Relaxed crystal structures

Ba2MgGe2 (Cmcm), relaxed in r2SCAN:
{"group": "Cmcm", "cell": {"a": 4.807, "b": 28.007, "c": 4.57}, "sites": [["Ba", "4c", 0, 0.4406, 0.25], ["Ba", "4c", 0, 0.1551, 0.25], ["Mg", "4c", 0, 0.7492, 0.25], ["Ge", "4c", 0, 0.0266, 0.25], ["Ge", "4c", 0, 0.308, 0.25]]}

Ba2MgSn2 (Cmcm), relaxed in r2SCAN:
{"group": "Cmcm", "cell": {"a": 5.094, "b": 28.984, "c": 4.877}, "sites": [["Ba", "4c", 0, 0.4401, 0.25], ["Ba", "4c", 0, 0.1581, 0.25], ["Mg", "4c", 0, 0.7496, 0.25], ["Sn", "4c", 0, 0.0306, 0.25], ["Sn", "4c", 0, 0.3092, 0.25]]}

Sr2MgGe2 (Cmcm), relaxed in r2SCAN:
{"group": "Cmcm", "cell": {"a": 4.641, "b": 26.533, "c": 4.449}, "sites": [["Sr", "4c", 0, 0.4422, 0.25], ["Sr", "4c", 0, 0.1529, 0.25], ["Mg", "4c", 0, 0.7493, 0.25], ["Ge", "4c", 0, 0.0287, 0.25], ["Ge", "4c", 0, 0.3131, 0.25]]}

Ba2MgSi2 (Cmcm), relaxed in r2SCAN:
{"group": "Cmcm", "cell": {"a": 4.778, "b": 28, "c": 4.472}, "sites": [["Ba", "4c", 0, 0.44, 0.25], ["Ba", "4c", 0, 0.1542, 0.25], ["Mg", "4c", 0, 0.7492, 0.25], ["Si", "4c", 0, 0.0241, 0.25], ["Si", "4c", 0, 0.3076, 0.25]]}

BaSrMgGe2 (Amm2), relaxed in r2SCAN:
{"group": "Amm2", "cell": {"a": 4.509, "b": 4.72, "c": 27.291}, "sites": [["Ba", "2a", 0, 0, 0.437], ["Ba", "2b", 0.5, 0, 0.8385], ["Sr", "2a", 0, 0, 0.1466], ["Sr", "2b", 0.5, 0, 0.5547], ["Mg", "2a", 0, 0, 0.7387], ["Mg", "2b", 0.5, 0, 0.2402], ["Ge", "2a", 0, 0, 0.0263], ["Ge", "2b", 0.5, 0, 0.9715], ["Ge", "2a", 0, 0, 0.2994], ["Ge", "2b", 0.5, 0, 0.6787]]}

BaCaMgGe2 (Amm2), relaxed in r2SCAN:
{"group": "Amm2", "cell": {"a": 4.425, "b": 4.616, "c": 26.808}, "sites": [["Ba", "2a", 0, 0, 0.4347], ["Ba", "2b", 0.5, 0, 0.8334], ["Ca", "2a", 0, 0, 0.1392], ["Ca", "2b", 0.5, 0, 0.5515], ["Mg", "2a", 0, 0, 0.73], ["Mg", "2b", 0.5, 0, 0.231], ["Ge", "2a", 0, 0, 0.0267], ["Ge", "2b", 0.5, 0, 0.9712], ["Ge", "2a", 0, 0, 0.2923], ["Ge", "2b", 0.5, 0, 0.6679]]}

BaSrMgSi2 (Amm2), relaxed in r2SCAN:
{"group": "Amm2", "cell": {"a": 4.419, "b": 4.696, "c": 27.265}, "sites": [["Ba", "2a", 0, 0, 0.437], ["Ba", "2b", 0.5, 0, 0.8397], ["Sr", "2a", 0, 0, 0.1464], ["Sr", "2b", 0.5, 0, 0.5556], ["Mg", "2a", 0, 0, 0.7393], ["Mg", "2b", 0.5, 0, 0.2406], ["Si", "2a", 0, 0, 0.0243], ["Si", "2b", 0.5, 0, 0.9748], ["Si", "2a", 0, 0, 0.2995], ["Si", "2b", 0.5, 0, 0.6796]]}
